Relaxed crystal structures

Mg2Au5 (C2/c), relaxed in r2SCAN:
{"group": "C2/c", "cell": {"a": 13.149, "b": 4.953, "c": 7.508, "beta": 93.09}, "sites": [["Mg", "8f", 0.0803, 0.1897, 0.1016], ["Au", "4e", 0, 0.6889, 0.25], ["Au", "8f", 0.1323, 0.3082, 0.4572], ["Au", "8f", 0.2134, 0.1816, 0.8174]]}

Mg8Au6Al (R-3), relaxed in r2SCAN:
{"group": "R-3", "cell": {"a": 7.751, "c": 16.929}, "sites": [["Mg", "6c", 0, 0, 0.334], ["Mg", "18f", 0.0018, 0.3409, 0.8838], ["Au", "18f", 0.0004, 0.3241, 0.0541], ["Al", "3a", 0, 0, 0]]}

Mg8Au6Al (Pm-3m), relaxed in r2SCAN:
{"group": "Pm-3m", "cell": {"a": 6.51}, "sites": [["Mg", "8g", 0.2577, 0.2577, 0.2577], ["Au", "3c", 0, 0.5, 0.5], ["Au", "3d", 0.5, 0, 0], ["Al", "1a", 0, 0, 0]]}

AcMg6Au4 (P-6m2), relaxed in r2SCAN:
{"group": "P-6m2", "cell": {"a": 7.958, "c": 4.263}, "sites": [["Ac", "1a", 0, 0, 0], ["Mg", "3j", 0.5346, 0.4654, 0], ["Mg", "3k", 0.2047, 0.7953, 0.5], ["Au", "1c", "1/3", "2/3", 0], ["Au", "3k", 0.8059, 0.1941, 0.5]]}

Mg3Au2In (Pmc21), relaxed in r2SCAN:
{"group": "Pmc2_1", "cell": {"a": 4.413, "b": 8.593, "c": 6.196}, "sites": [["Mg", "2a", 0, 0.0539, 0], ["Mg", "2a", 0, 0.304, 0.3819], ["Mg", "2b", 0.5, 0.1938, 0.709], ["Au", "2a", 0, 0.3688, 0.8103], ["Au", "2b", 0.5, 0.1169, 0.2805], ["In", "2b", 0.5, 0.4333, 0.1018]]}

Mg3Au2In (Pmc21), relaxed in r2SCAN:
{"group": "Pmc2_1", "cell": {"a": 4.348, "b": 8.629, "c": 6.306}, "sites": [["Mg", "2a", 0, 0.0649, 0], ["Mg", "2a", 0, 0.302, 0.3858], ["In", "2b", 0.5, 0.1967, 0.7121], ["Au", "2a", 0, 0.3919, 0.8084], ["Au", "2b", 0.5, 0.1242, 0.2751], ["Mg", "2b", 0.5, 0.4367, 0.0902]]}

Mg4Au3Ge (P4/mmm), relaxed in r2SCAN:
{"group": "P4/mmm", "cell": {"a": 3.239, "c": 13.634}, "sites": [["Mg", "2g", 0, 0, 0.1218], ["Mg", "2g", 0, 0, 0.3649], ["Au", "1c", 0.5, 0.5, 0], ["Au", "2h", 0.5, 0.5, 0.2431], ["Ge", "1d", 0.5, 0.5, 0.5]]}

Mg8Au6Zn (R-3), relaxed in r2SCAN:
{"group": "R-3", "cell": {"a": 7.771, "c": 16.852}, "sites": [["Mg", "6c", 0, 0, 0.3337], ["Mg", "18f", 0.0009, 0.3379, 0.8844], ["Au", "18f", 0.0002, 0.3267, 0.0546], ["Zn", "3a", 0, 0, 0]]}
